Relaxed point defects in Ga4GeAs2Te (I-42m)

Each is one defect in a periodic cell, named by the atoms that it adds and removes. Nearby atoms may have rearranged, and its site needn't be the most stable one. Unless it was free, the lattice is the bulk crystal's, which may come from another functional.

One Te vacancy (As12Ga24Ge6Te5, charge -2), relaxed in r2SCAN+rVV10:
47
Lattice="2.8921 -8.6764 -5.8029 2.8921 8.6764 -5.8029 8.6764 -2.8921 5.8029" pbc="T T T"
As 5.795 -2.859 -8.775
Ga 4.241 -4.099 -7.326
Ga 6.833 -1.038 -7.271
Ga 4.709 1.055 -7.286
Ge 8.449 -2.624 -5.905
Ge 3.086 2.6 -5.898
Te 5.821 -5.684 -5.785
Te 5.758 5.731 -5.821
Ge 3.213 -2.585 -5.721
Ge 8.388 2.574 -5.709
Ga 13.076 -4.273 -4.371
Ga 6.811 0.979 -4.356
Ga 4.259 -7.294 -4.34
Ga 10.009 -1.545 -4.34
Ga 4.799 -1.031 -4.33
Ga 4.165 4.124 -4.305
Ga 7.42 -4.092 -4.226
As 11.583 -2.892 -2.97
As 5.756 -8.646 -2.921
As 2.902 -5.8 -2.934
As 8.651 -0.068 -2.909
As 2.947 -0.008 -2.886
As 5.75 2.843 -2.924
As 11.575 2.852 -2.929
As 8.628 5.772 -2.899
As 8.71 -5.732 -2.848
As 5.799 -2.879 -2.834
Ga 10.36 1.151 -1.578
Ga 6.934 4.552 -1.553
Ga 10.265 -10.228 -1.548
Ga 7.06 -7.081 -1.511
Ga 4.479 -4.551 -1.505
Ga 10.336 -4.421 -1.473
Ga 1.324 -1.336 -1.535
Ga 4.425 1.367 -1.465
Ga 7.16 -1.388 -1.429
Te 8.64 2.849 -0.114
Te 8.778 -8.574 -0.026
Ge 0.01 0.007 -0.018
Ge 5.781 0.004 0.012
Te 8.607 -3.017 0.117
Ga 10.443 -6.944 1.5
Ga 10.287 -1.355 1.542
Ga 4.416 -1.333 1.504
Ga 7.1 1.345 1.537
Ga 6.902 -4.66 1.561
As 8.721 0.048 2.901

One Te vacancy (As12Ga24Ge6Te5, charge -3, atomic moments summing to 0.6 μB), relaxed in r2SCAN+rVV10:
47
Lattice="2.8921 -8.6764 -5.8029 2.8921 8.6764 -5.8029 8.6764 -2.8921 5.8029" pbc="T T T"
As 5.774 -2.86 -8.733
As 8.617 0.016 -8.68
Ga 4.198 -4.129 -7.321
Ga 6.762 -1.025 -7.165
Ga 4.772 1.056 -7.201
Ge 8.445 -2.617 -5.882
Ge 3.105 2.622 -5.876
Te 5.813 -5.713 -5.805
Te 5.771 5.738 -5.81
Ge 3.142 -2.658 -5.703
Ge 8.458 2.649 -5.7
Ga 4.807 -1.075 -4.478
Ga 6.805 1.027 -4.516
Ga 4.257 -7.3 -4.319
Ga 13.077 -4.267 -4.341
Ga 9.992 -1.557 -4.29
Ga 4.165 4.15 -4.272
Ga 7.397 -4.109 -4.241
As 2.912 -5.802 -2.906
As 8.702 -5.747 -2.871
As 5.783 -2.866 -2.871
As 11.605 -2.88 -2.921
As 2.969 -0.033 -2.93
As 8.637 -0.013 -2.933
As 5.776 2.854 -2.942
As 11.587 2.861 -2.904
As 8.633 5.773 -2.895
Ga 10.366 1.141 -1.576
Ga 10.25 -10.242 -1.528
Ga 7.057 -7.07 -1.515
Ga 4.522 -4.533 -1.516
Ga 10.338 -4.456 -1.49
Ga 7.156 -1.37 -1.47
Ga 1.352 -1.318 -1.536
Ga 4.44 1.356 -1.506
Ga 6.92 4.559 -1.55
Te 8.649 2.86 -0.099
Te 8.734 -8.609 -0.017
Ge 0.014 -0.002 -0.004
Ge 5.775 -0.002 0.005
Te 8.642 -2.984 0.079
Ga 10.396 -6.999 1.506
Ga 6.969 -4.612 1.541
Ga 10.296 -1.362 1.533
Ga 4.409 -1.316 1.529
Ga 7.106 1.34 1.523
As 8.705 0.016 2.893

One As vacancy (As11Ga24Ge6Te6, charge +3), relaxed in r2SCAN+rVV10:
47
Lattice="2.8921 -8.6764 -5.8029 2.8921 8.6764 -5.8029 8.6764 -2.8921 5.8029" pbc="T T T"
As 5.79 -2.937 -8.707
As 8.721 -0.069 -8.651
Ga 4.218 -4.272 -7.35
Ga 7.328 -1.627 -7.321
Ga 3.838 1.228 -7.035
Te 5.799 -5.776 -5.792
Ge 3.003 -2.866 -5.831
Ge 8.674 -2.904 -5.81
Te 5.794 -0.014 -5.814
Te 11.556 -0.02 -5.815
Ge 8.692 2.808 -5.78
Ga 4.527 -7.714 -4.572
Ga 13.143 -4.3 -4.273
Ga 7.395 -4.229 -4.263
Ga 9.953 -1.56 -4.289
Ga 7.304 1.58 -4.251
Ga 4.254 4.195 -4.256
Ga 4.203 -1.535 -4.229
As 11.511 -2.97 -2.973
As 8.687 -5.814 -2.908
As 5.86 -2.814 -2.935
As 8.673 0.019 -2.928
As 2.906 0.051 -2.901
As 5.799 2.912 -2.882
As 11.516 2.961 -2.864
As 8.674 5.785 -2.889
Ga 10.26 -10.216 -1.569
Ga 7.125 -7.101 -1.55
Ga 10.214 -4.501 -1.511
Ga 1.344 -1.263 -1.548
Ga 7.154 -1.263 -1.49
Ga 4.496 1.335 -1.514
Ga 10.199 1.333 -1.547
Ga 7.122 4.469 -1.502
Ga 4.819 -4.113 -1.219
Te 2.862 -2.869 -0.01
Te 8.685 -2.896 -0.013
Ge 5.785 0.005 0.003
Ge 11.544 0.094 0.004
Te 8.669 2.881 -0.013
Ge 11.469 5.751 -0.023
Ga 9.932 -6.753 1.218
Ga 7.075 -4.414 1.506
Ga 4.503 -1.34 1.523
Ga 10.241 -1.321 1.504
Ga 7.114 1.317 1.505
As 8.682 0.003 2.87

One As vacancy (As11Ga24Ge6Te6, charge -3), loosely relaxed in r2SCAN+rVV10:
47
Lattice="2.8921 -8.6764 -5.8029 2.8921 8.6764 -5.8029 8.6764 -2.8921 5.8029" pbc="T T T"
As 5.828 -2.935 -8.76
Ga 5.663 2.91 -8.676
Ga 7.464 -1.605 -7.424
Ga 4.275 1.413 -7.406
Ga 4.301 -4.259 -7.332
Ge 8.716 -2.946 -5.851
Ge 2.962 2.802 -5.874
Te 5.676 -5.894 -5.752
Te 5.817 -0.111 -5.813
Ge 3.233 -8.346 -5.472
Ga 7.333 -4.296 -4.403
Ga 13.264 -4.153 -4.379
Ga 4.255 4.188 -4.356
Ga 4.219 -1.634 -4.29
Ga 10.036 -1.597 -4.34
Ga 7.376 1.538 -4.346
As 5.625 -8.636 -3.099
As 8.643 -5.854 -2.951
As 11.546 -2.977 -2.964
As 5.847 -2.924 -2.937
As 2.917 -0.021 -2.904
As 8.72 -0.021 -2.946
As 5.806 2.858 -2.94
Ga 7.036 -7.261 -1.617
Ga 4.517 -4.576 -1.639
Ga 10.228 -4.527 -1.605
Ga 7.136 -1.339 -1.555
Ga 10.331 1.293 -1.572
Ga 4.446 1.356 -1.493
Ga 7.165 4.404 -1.55
Ga 1.273 -1.203 -1.395
Te 8.676 -8.717 -0.093
Ge 5.853 -5.824 -0.054
Ge 11.572 -5.803 -0.08
Te 2.953 -2.932 -0.076
Te 8.702 -2.927 -0.035
Ge 5.795 -0.03 -0.028
Te 8.755 2.843 -0.034
Ga 10.278 -7.165 1.435
Ga 7.126 -4.511 1.513
Ga 4.429 -1.313 1.545
Ga 10.279 -1.326 1.509
Ga 7.141 1.279 1.501
As 8.759 -5.753 2.9
As 5.823 -2.925 2.877
As 8.695 -0.038 2.907
Ga 7.484 -1.736 4.368

One As vacancy (As11Ga24Ge6Te6, charge +1), loosely relaxed in r2SCAN+rVV10:
47
Lattice="2.8921 -8.6764 -5.8029 2.8921 8.6764 -5.8029 8.6764 -2.8921 5.8029" pbc="T T T"
As 5.803 -2.894 -8.704
As 8.68 0.009 -8.658
Ga 4.203 1.605 -7.404
Ga 4.251 -4.234 -7.321
Ga 7.349 -1.567 -7.297
Te 5.767 -5.806 -5.759
Ge 2.93 -2.935 -5.784
Ge 8.684 -2.895 -5.811
Ge 14.419 -2.861 -5.771
Te 5.759 0.019 -5.85
Ge 8.636 2.848 -5.83
Ge 2.914 2.947 -5.847
Ga 7.364 -4.223 -4.296
Ga 13.134 -4.247 -4.283
Ga 4.22 -1.566 -4.292
Ga 10.003 -1.572 -4.292
Ga 7.325 1.538 -4.28
Ga 4.228 4.244 -4.293
Ga 4.183 -7.343 -4.196
As 8.702 -5.8 -2.919
As 5.782 -2.905 -2.936
As 11.567 -2.921 -2.926
As 2.911 -0.002 -2.906
As 8.658 -0.02 -2.91
As 5.774 2.902 -2.918
As 11.548 2.923 -2.863
Ga 4.432 -4.506 -1.622
Ga 10.241 -10.219 -1.528
Ga 7.149 -7.096 -1.515
Ga 10.235 -4.5 -1.484
Ga 1.331 -1.278 -1.496
Ga 7.097 -1.328 -1.505
Ga 4.465 1.325 -1.519
Ga 10.209 1.337 -1.534
Ga 7.097 4.461 -1.53
Te 2.892 -2.899 -0.052
Te 8.678 -2.896 -0.016
Ge 5.786 0.01 -0.003
Te 8.67 2.891 -0.014
Te 8.712 -8.644 0.069
Ga 7.063 -4.426 1.471
Ga 10.297 -1.355 1.483
Ga 4.448 -1.31 1.49
Ga 7.139 1.305 1.52
Ga 10.313 -7.114 1.656
As 5.768 -2.872 2.904
As 8.729 -0.009 2.876

One As vacancy (As11Ga24Ge6Te6, charge -1), loosely relaxed in r2SCAN+rVV10:
47
Lattice="2.8921 -8.6764 -5.8029 2.8921 8.6764 -5.8029 8.6764 -2.8921 5.8029" pbc="T T T"
Ga 6.605 1.216 -9.553
As 5.797 -2.947 -8.725
As 8.618 0.006 -8.616
Ga 4.62 1.521 -7.696
Ga 4.27 -4.253 -7.27
Ga 7.397 -1.675 -7.289
Ge 3.145 2.813 -6.041
Ge 8.725 -2.989 -5.781
Ge 2.934 -2.89 -5.786
Te 5.844 -0.054 -5.824
Ge 14.385 -2.843 -5.722
Te 5.62 -5.886 -5.615
Ga 4.23 4.214 -4.364
Ga 7.316 -4.276 -4.295
Ga 13.071 -4.303 -4.304
Ga 10.055 -1.593 -4.317
Ga 4.283 -1.536 -4.304
Ga 7.356 1.591 -4.332
Ga 1.994 -4.041 -3.842
As 8.701 0.008 -2.961
As 8.666 -5.824 -2.874
As 11.568 -2.957 -2.899
As 5.796 -2.883 -2.922
As 2.916 0.013 -2.901
As 5.762 2.891 -2.922
Ga 4.037 -4.441 -1.936
Ga 7.095 -1.282 -1.554
Ga 10.335 1.275 -1.596
Ga 10.222 -10.185 -1.479
Ga 10.221 -4.498 -1.493
Ga 1.269 -1.211 -1.48
Ga 4.413 1.371 -1.455
Ga 7.135 4.409 -1.535
Ga 7.082 -7.098 -1.443
Ge 5.56 -5.665 -0.191
Te 8.708 2.778 -0.053
Te 8.674 -2.855 -0.036
Te 2.872 -2.806 -0.027
Ge 5.785 0.028 0.008
Te 8.782 -8.556 0.167
Ga 6.991 -4.403 1.401
Ga 10.391 -1.317 1.401
Ga 4.408 -1.264 1.523
Ga 7.134 1.294 1.56
As 8.662 -5.697 2.889
As 5.759 -2.84 2.916
As 8.765 -0.022 2.874

One As vacancy (As11Ga24Ge6Te6, charge -2, atomic moments summing to 0.5 μB), relaxed in r2SCAN+rVV10:
47
Lattice="2.8921 -8.6764 -5.8029 2.8921 8.6764 -5.8029 8.6764 -2.8921 5.8029" pbc="T T T"
As 5.86 -2.92 -8.724
Ga 5.653 3.007 -8.567
Ga 7.502 -1.582 -7.398
Ga 4.3 1.424 -7.386
Ga 4.315 -4.259 -7.324
Ge 2.974 2.801 -5.859
Ge 3.024 -8.619 -5.775
Ge 8.695 -2.969 -5.822
Te 5.843 -0.099 -5.815
Te 5.594 -5.961 -5.731
Ga 7.293 -4.334 -4.399
Ga 13.238 -4.2 -4.274
Ga 4.241 -1.636 -4.317
Ga 10.034 -1.616 -4.33
Ga 7.387 1.555 -4.336
Ga 4.264 4.185 -4.338
As 5.598 -8.612 -3.106
As 8.626 -5.864 -2.951
As 11.563 -2.965 -2.932
As 5.845 -2.926 -2.938
As 2.958 -0.01 -2.936
As 8.738 -0.01 -2.944
As 5.822 2.871 -2.917
Ga 7.018 -7.261 -1.619
Ga 4.541 -4.534 -1.587
Ga 10.218 -4.537 -1.599
Ga 7.135 -1.327 -1.566
Ga 10.35 1.295 -1.558
Ga 10.317 -10.265 -1.526
Ga 1.402 -1.318 -1.515
Ga 4.434 1.376 -1.472
Ga 7.177 4.433 -1.532
Te 8.672 -8.714 -0.074
Ge 11.574 -5.812 -0.087
Ge 5.87 -5.817 -0.04
Te 2.976 -2.92 -0.031
Te 8.69 -2.928 -0.038
Ge 5.788 -0.029 -0.032
Te 8.772 2.861 -0.021
Ga 10.301 -7.179 1.433
Ga 7.138 -4.501 1.53
Ga 10.272 -1.343 1.489
Ga 7.126 1.295 1.485
Ga 4.42 -1.271 1.573
As 8.771 -5.779 2.871
As 5.826 -2.895 2.872
As 8.712 0 2.874

One Ge vacancy (As12Ga24Ge5Te6, charge -4), relaxed in r2SCAN+rVV10:
47
Lattice="2.8921 -8.6764 -5.8029 2.8921 8.6764 -5.8029 8.6764 -2.8921 5.8029" pbc="T T T"
As 5.776 -2.814 -8.812
Ga 4.272 -4.172 -7.369
Ga 7.39 -1.581 -7.405
Ga 4.188 1.61 -7.398
Te 5.745 -5.809 -5.803
Ge 8.684 -2.884 -5.825
Te 5.769 -0.003 -5.843
Ga 3.823 -7.765 -4.794
Ga 13.498 -3.845 -4.714
Ga 7.34 -4.236 -4.327
Ga 10.015 -1.55 -4.288
Ga 4.168 -1.522 -4.261
Ga 7.341 1.564 -4.307
Ga 4.234 4.245 -4.289
As 5.724 -8.642 -3.022
As 2.912 -5.853 -3.029
As 11.618 -2.898 -3
As 8.685 -5.787 -2.904
As 5.771 -2.896 -2.913
As 8.655 -0.008 -2.9
As 5.784 2.882 -2.898
As 2.832 -0.016 -2.815
As 8.774 5.795 -2.788
Ga 7.078 -7.167 -1.552
Ga 4.395 -4.506 -1.556
Ga 10.287 -4.416 -1.552
Ga 7.086 -1.329 -1.492
Ga 4.445 1.324 -1.503
Ga 10.226 1.361 -1.515
Ga 7.149 4.437 -1.514
Ga 0.993 -0.971 -1.067
Ga 10.63 -10.599 -1.048
Te 8.687 -8.679 -0.013
Ge 5.788 -5.782 -0.032
Ge 11.563 -5.786 -0.004
Te 2.908 -2.876 -0.007
Te 8.672 -2.896 0.026
Ge 5.771 -0.007 0.045
Ge 11.569 0.007 -0.009
Te 8.704 2.917 0.049
Ga 7.17 1.289 1.55
Ga 10.189 -7.085 1.573
Ga 7.072 -4.493 1.579
Ga 4.486 -1.386 1.606
Ga 10.265 -1.285 1.583
As 8.69 -5.7 2.992
As 8.669 -0.044 3.008

One Ge vacancy (As12Ga24Ge5Te6, charge +2), relaxed in r2SCAN+rVV10:
47
Lattice="2.8921 -8.6764 -5.8029 2.8921 8.6764 -5.8029 8.6764 -2.8921 5.8029" pbc="T T T"
As 5.84 -2.963 -8.678
As 5.722 2.957 -8.66
As 8.736 -0.088 -8.648
Ga 4.162 -4.256 -7.308
Ga 4.236 1.545 -7.276
Ga 7.308 -1.569 -7.247
Te 5.774 -5.824 -5.828
Ge 8.656 -2.93 -5.806
Te 5.759 -0.01 -5.771
Ga 9.989 -1.55 -4.351
Ga 4.27 4.227 -4.369
Ga 7.362 1.567 -4.296
Ga 7.329 -4.22 -4.243
Ga 4.161 -1.578 -4.246
Ga 12.835 -4.537 -3.963
Ga 4.524 -7.057 -3.901
As 8.682 -5.791 -2.899
As 5.778 -2.862 -2.896
As 11.533 -2.84 -2.891
As 8.703 0.006 -2.945
As 2.852 0.059 -2.914
As 5.795 2.91 -2.948
As 8.679 5.754 -2.925
Ga 0.985 -0.975 -1.623
Ga 4.493 1.315 -1.574
Ga 10.287 1.329 -1.594
Ga 7.086 4.475 -1.55
Ga 7.197 -7.158 -1.477
Ga 10.214 -4.459 -1.49
Ga 4.427 -4.36 -1.481
Ga 7.154 -1.309 -1.536
Te 2.732 -2.691 -0.068
Ge 11.582 0.037 -0.054
Te 8.684 2.878 -0.066
Te 8.848 -8.859 -0.042
Ge 5.764 -5.802 -0.043
Ge 11.567 -5.773 -0.012
Te 8.678 -2.877 -0.008
Ge 5.817 0.018 -0.044
Ga 10.214 -7.095 1.462
Ga 7.071 -4.48 1.467
Ga 4.498 -1.334 1.452
Ga 10.277 -1.271 1.46
Ga 7.094 1.307 1.543
As 8.658 -5.737 2.859
As 8.696 -0.04 2.883
Ga 7.672 -1.917 4.181

One Ge vacancy (As12Ga24Ge5Te6, charge -2), loosely relaxed in r2SCAN+rVV10:
47
Lattice="2.8921 -8.6764 -5.8029 2.8921 8.6764 -5.8029 8.6764 -2.8921 5.8029" pbc="T T T"
As 5.891 -2.903 -8.718
Ga 4.213 1.575 -7.367
Ga 4.28 -4.157 -7.308
Ga 7.434 -1.559 -7.329
Te 5.693 -5.843 -5.759
Ge 2.888 -2.859 -5.793
Ge 8.697 -2.927 -5.798
Te 5.75 -0.037 -5.792
Ge 2.921 2.885 -5.81
Ge 8.648 2.876 -5.823
Ga 13.745 -4.089 -4.607
Ga 3.778 -7.57 -4.474
Ga 7.281 -4.208 -4.3
Ga 10.101 -1.628 -4.307
Ga 7.371 1.492 -4.293
Ga 4.306 4.189 -4.287
Ga 4.092 -1.522 -4.166
As 11.798 -2.94 -3.082
As 5.723 -8.612 -2.981
As 2.868 -5.743 -2.928
As 8.681 -5.737 -2.916
As 5.741 -2.87 -2.873
As 8.71 -0.085 -2.918
As 5.819 2.82 -2.889
As 11.477 2.911 -2.878
As 2.687 -0.011 -2.706
Ga 7.114 -7.125 -1.56
Ga 10.355 -4.421 -1.61
Ga 4.376 -4.427 -1.495
Ga 7.119 -1.34 -1.491
Ga 4.402 1.307 -1.486
Ga 10.204 1.296 -1.508
Ga 7.148 4.41 -1.507
Te 8.777 -8.76 -0.073
Te 8.713 -2.905 -0.001
Te 2.793 -2.763 -0.011
Ge 5.789 0.003 0.017
Te 8.757 2.933 0.035
Ga 10.185 -7.066 1.534
Ga 7.046 -4.474 1.514
Ga 7.118 1.377 1.498
Ga 4.459 -1.325 1.565
Ga 10.282 -1.29 1.56
As 8.714 0.088 2.889
As 5.832 -2.875 2.957
Ga 7.778 -1.752 4.302
Ga 9.255 -3.951 4.607

One Ge vacancy (As12Ga24Ge5Te6, charge -3, atomic moments summing to 0.6 μB), relaxed in r2SCAN+rVV10:
47
Lattice="2.8921 -8.6764 -5.8029 2.8921 8.6764 -5.8029 8.6764 -2.8921 5.8029" pbc="T T T"
As 5.832 -2.865 -8.752
Ga 7.413 -1.572 -7.362
Ga 4.209 1.591 -7.383
Ga 4.276 -4.163 -7.329
Te 5.733 -5.816 -5.781
Ge 2.887 -2.872 -5.791
Ge 8.698 -2.905 -5.81
Te 5.761 -0.023 -5.818
Ge 2.908 2.895 -5.817
Ga 3.833 -7.678 -4.649
Ga 13.608 -3.993 -4.633
Ga 7.309 -4.213 -4.31
Ga 10.064 -1.594 -4.295
Ga 7.354 1.525 -4.301
Ga 4.266 4.219 -4.289
Ga 4.125 -1.512 -4.204
As 5.728 -8.638 -3.001
As 2.905 -5.817 -2.99
As 11.699 -2.924 -3.026
As 8.68 -5.76 -2.906
As 5.752 -2.882 -2.889
As 8.686 -0.045 -2.913
As 5.804 2.859 -2.899
As 2.754 -0.008 -2.753
As 11.545 2.964 -2.822
Ga 7.106 -7.161 -1.56
Ga 10.311 -4.416 -1.567
Ga 4.393 -4.481 -1.528
Ga 7.101 -1.331 -1.492
Ga 4.424 1.322 -1.508
Ga 10.222 1.334 -1.521
Ga 7.152 4.423 -1.51
Ga 0.738 -0.952 -1.055
Te 8.753 -8.731 -0.037
Ge 5.785 -5.807 -0.023
Te 8.686 -2.897 0.016
Te 2.841 -2.826 -0.022
Ge 5.765 -0.006 0.025
Te 8.72 2.912 0.042
Ga 7.074 -4.497 1.545
Ga 7.122 1.333 1.517
Ga 10.196 -7.07 1.571
Ga 4.457 -1.37 1.569
Ga 10.282 -1.288 1.564
As 8.695 0.036 2.93
As 5.848 -2.89 2.961
Ga 7.74 -1.804 4.441

One Ge vacancy (As12Ga24Ge5Te6, charge -1, atomic moments summing to 0.6 μB), loosely relaxed in r2SCAN+rVV10:
47
Lattice="2.8921 -8.6764 -5.8029 2.8921 8.6764 -5.8029 8.6764 -2.8921 5.8029" pbc="T T T"
As 5.855 -2.88 -8.705
As 8.674 -0.017 -8.703
As 5.744 2.903 -8.692
Ga 4.257 -4.199 -7.312
Ga 7.401 -1.601 -7.278
Ga 4.183 1.583 -7.312
Ge 8.668 -2.952 -5.756
Te 5.748 -0.024 -5.781
Ge 2.915 2.936 -5.798
Ge 8.644 2.857 -5.83
Te 5.64 -5.918 -5.744
Ga 13.69 -3.913 -4.433
Ga 7.265 -4.27 -4.281
Ga 10.061 -1.623 -4.274
Ga 7.349 1.519 -4.279
Ga 4.283 4.242 -4.279
Ga 3.903 -7.64 -4.23
Ga 4.125 -1.559 -4.21
As 11.726 -2.915 -2.997
As 8.685 -5.777 -2.909
As 5.75 -2.887 -2.882
As 8.71 -0.036 -2.913
As 5.805 2.869 -2.89
As 11.509 2.925 -2.896
As 8.653 5.75 -2.922
As 2.77 0.018 -2.8
Ga 10.321 -4.446 -1.581
Ga 7.146 -7.152 -1.532
Ga 4.385 -4.424 -1.502
Ga 7.128 -1.334 -1.518
Ga 4.419 1.333 -1.499
Ga 10.217 1.345 -1.501
Ga 7.128 4.416 -1.474
Ga 0.751 -0.939 -1.434
Te 8.804 -8.829 -0.057
Te 2.745 -2.723 -0.053
Ge 11.562 -5.783 0
Te 8.705 -2.903 -0.014
Ge 5.812 0.023 -0.016
Te 8.821 3.016 0.047
Ga 10.211 -7.104 1.523
Ga 7.062 -4.493 1.482
Ga 4.46 -1.317 1.501
Ga 10.284 -1.286 1.516
Ga 7.15 1.393 1.469
As 8.71 0.052 2.865
Ga 7.647 -1.82 4.117

One Ga vacancy (As12Ga23Ge6Te6, charge -3), loosely relaxed in r2SCAN+rVV10:
47
Lattice="2.8921 -8.6764 -5.8029 2.8921 8.6764 -5.8029 8.6764 -2.8921 5.8029" pbc="T T T"
As 5.793 -2.869 -8.701
Ga 7.453 -1.54 -7.387
Ga 4.241 1.66 -7.375
Ga 4.288 -4.252 -7.284
Ge 8.671 -2.896 -5.802
Te 5.776 -0.004 -5.837
Ge 2.889 2.888 -5.798
Te 5.669 -5.901 -5.721
Ge 3.247 -8.337 -5.497
Ga 7.299 -4.282 -4.372
Ga 13.268 -4.084 -4.349
Ga 4.189 -1.569 -4.299
Ga 10.02 -1.575 -4.292
Ga 7.347 1.57 -4.314
Ga 4.22 4.247 -4.29
As 5.651 -8.617 -3.083
As 2.939 -5.914 -3.074
As 8.643 -5.817 -2.913
As 5.755 -2.934 -2.928
As 11.581 -2.889 -2.894
As 2.882 -0.012 -2.876
As 8.664 -0.01 -2.908
As 5.782 2.887 -2.905
As 11.541 2.921 -2.897
As 8.712 5.765 -2.883
Ga 7.03 -7.238 -1.59
Ga 4.335 -4.537 -1.591
Ga 10.242 -4.486 -1.543
Ga 7.068 -1.346 -1.535
Ga 10.236 1.336 -1.512
Ga 4.417 1.378 -1.469
Ga 7.12 4.458 -1.514
Ga 10.366 -10.382 -1.391
Ga 1.19 -1.213 -1.405
Ge 5.766 -5.804 -0.085
Te 8.69 -8.674 -0.004
Ge 11.546 -5.824 -0.006
Te 2.904 -2.87 -0.005
Te 8.664 -2.903 0.003
Ge 5.754 -0.024 0.001
Te 8.695 2.915 0.032
Ga 7.055 -4.502 1.5
Ga 7.11 1.299 1.518
Ga 10.25 -7.136 1.605
Ga 4.439 -1.312 1.615
Ga 10.245 -1.313 1.554
As 8.663 -0.009 2.941

One Ga vacancy (As12Ga23Ge6Te6, charge -2, atomic moments summing to 0.6 μB), loosely relaxed in r2SCAN+rVV10:
47
Lattice="2.8921 -8.6764 -5.8029 2.8921 8.6764 -5.8029 8.6764 -2.8921 5.8029" pbc="T T T"
As 5.817 -2.873 -8.656
Ga 7.467 -1.527 -7.355
Ga 4.283 -4.256 -7.274
Ga 4.247 1.676 -7.346
Ge 8.65 -2.919 -5.785
Te 5.785 0.006 -5.828
Te 11.551 0.014 -5.783
Ge 2.897 2.904 -5.777
Ge 3.049 -8.526 -5.683
Te 5.624 -5.957 -5.742
Ga 7.268 -4.316 -4.368
Ga 4.211 -1.588 -4.319
Ga 9.998 -1.588 -4.278
Ga 7.353 1.576 -4.308
Ga 4.229 4.256 -4.274
Ga 13.224 -4.119 -4.198
As 5.646 -8.637 -3.086
As 2.917 -5.927 -3.079
As 8.631 -5.825 -2.916
As 5.755 -2.945 -2.93
As 2.926 -0.001 -2.91
As 8.675 0.004 -2.899
As 5.803 2.908 -2.898
As 11.562 -2.868 -2.848
Ga 7.017 -7.236 -1.602
Ga 4.341 -4.554 -1.607
Ga 10.292 -10.236 -1.463
Ga 10.227 -4.502 -1.535
Ga 1.348 -1.278 -1.465
Ga 7.074 -1.344 -1.542
Ga 10.248 1.347 -1.492
Ga 4.431 1.391 -1.478
Ga 7.128 4.477 -1.499
Ge 5.77 -5.803 -0.08
Ge 11.542 -5.83 -0.007
Te 2.942 -2.882 0.013
Te 8.669 -2.896 -0.005
Ge 5.771 -0.006 -0.015
Te 8.73 2.952 0.042
Ga 7.074 -4.487 1.492
Ga 10.244 -1.318 1.543
Ga 7.11 1.328 1.502
Ga 10.257 -7.129 1.61
Ga 4.47 -1.279 1.619
As 8.66 -5.741 2.922
As 5.83 -2.902 2.922
As 8.676 0.028 2.908

One interstitial Te atom (As12Ga24Ge6Te7, charge -2), relaxed in r2SCAN+rVV10:
49
Lattice="2.8921 -8.6764 -5.8029 2.8921 8.6764 -5.8029 8.6764 -2.8921 5.8029" pbc="T T T"
As 5.805 2.858 -8.64
As 6.117 -2.787 -8.399
Ga 4.14 -4.139 -7.544
Ga 7.67 -1.472 -7.125
Ga 4.231 1.683 -7.089
Ge 2.99 -2.902 -5.859
Te 5.713 -5.758 -5.789
Te 5.817 -0.033 -5.752
Te 11.569 -0.018 -5.751
Ge 8.807 -2.989 -5.667
Ge 8.619 2.906 -5.692
Ga 4.152 -7.382 -4.291
Ga 4.146 4.374 -4.281
Ga 7.307 -4.235 -4.241
Ga 10.128 -1.661 -4.21
Ga 4.201 -1.584 -4.244
Ga 7.312 1.53 -4.221
Ga 13.337 -4.119 -3.854
As 8.668 -0.126 -2.965
As 5.619 2.862 -3.016
As 5.8 -8.526 -2.859
As 2.83 -0.016 -2.888
As 8.629 -5.739 -2.782
As 5.779 -2.878 -2.848
As 11.64 -2.789 -2.67
Ga 10.357 1.171 -1.773
Ga 6.855 4.479 -1.71
Ga 1.235 -1.41 -1.556
Ga 4.466 -4.456 -1.468
Ga 7.136 -1.332 -1.452
Ga 4.366 1.383 -1.531
Ga 9.985 -10.521 -1.413
Ga 7.099 -7.017 -1.391
Ga 10.244 -4.425 -1.427
Te 9.137 3.388 -1.355
Ge 5.812 0.147 -0.08
Te 2.885 -2.826 -0.013
Te 8.572 -2.956 0.089
Ge 11.438 0.109 0.113
Ge 11.463 5.641 0.059
Ga 10.46 -7.192 1.436
Ga 4.387 -1.049 1.426
Te 9.211 2.352 1.51
Ga 10.099 -1.34 1.582
Ga 6.904 -4.575 1.831
Ga 6.955 1.191 1.779
As 8.865 -5.915 2.687
As 5.485 -2.71 2.762
As 8.484 -0.292 3.149

One interstitial Te atom (As12Ga24Ge6Te7, charge -1, atomic moments summing to 0.5 μB), loosely relaxed in r2SCAN+rVV10:
49
Lattice="2.8921 -8.6764 -5.8029 2.8921 8.6764 -5.8029 8.6764 -2.8921 5.8029" pbc="T T T"
As 5.792 2.87 -8.649
As 6.049 -2.837 -8.42
Ga 4.227 -4.221 -7.381
Ga 7.593 -1.507 -7.119
Ga 4.228 1.669 -7.125
Ge 2.976 -2.894 -5.844
Te 5.802 -0.016 -5.759
Te 11.569 -0.017 -5.754
Te 5.743 -5.793 -5.741
Ge 8.789 -2.984 -5.682
Ge 14.374 -3.032 -5.705
Ge 8.624 2.907 -5.71
Ga 4.16 -7.4 -4.25
Ga 4.133 4.348 -4.304
Ga 7.312 -4.214 -4.222
Ga 10.117 -1.657 -4.232
Ga 4.191 -1.562 -4.242
Ga 7.311 1.547 -4.234
Ga 13.298 -4.14 -3.85
As 8.651 -0.117 -2.984
As 5.615 2.859 -3.019
As 5.802 -8.6 -2.851
As 2.83 0 -2.875
As 8.602 -5.74 -2.766
As 5.765 -2.866 -2.85
As 11.616 -2.802 -2.69
Ga 10.315 1.196 -1.793
Ga 6.84 4.485 -1.721
Ga 4.46 -4.459 -1.477
Ga 1.247 -1.382 -1.524
Ga 7.12 -1.315 -1.468
Ga 4.385 1.369 -1.525
Ga 10.068 -10.468 -1.391
Ga 7.072 -7.063 -1.399
Ga 10.245 -4.442 -1.443
Te 9.103 3.423 -1.227
Ge 5.802 0.12 -0.054
Te 2.888 -2.843 -0.005
Te 8.618 -2.909 0.062
Ge 11.44 0.109 0.062
Ga 10.413 -7.163 1.447
Ga 4.413 -1.131 1.44
Te 9.17 2.325 1.372
Ga 7.034 -4.487 1.65
Ga 10.141 -1.305 1.587
Ga 6.917 1.216 1.785
As 8.828 -5.87 2.728
As 5.594 -2.767 2.787
As 8.536 -0.21 3.133
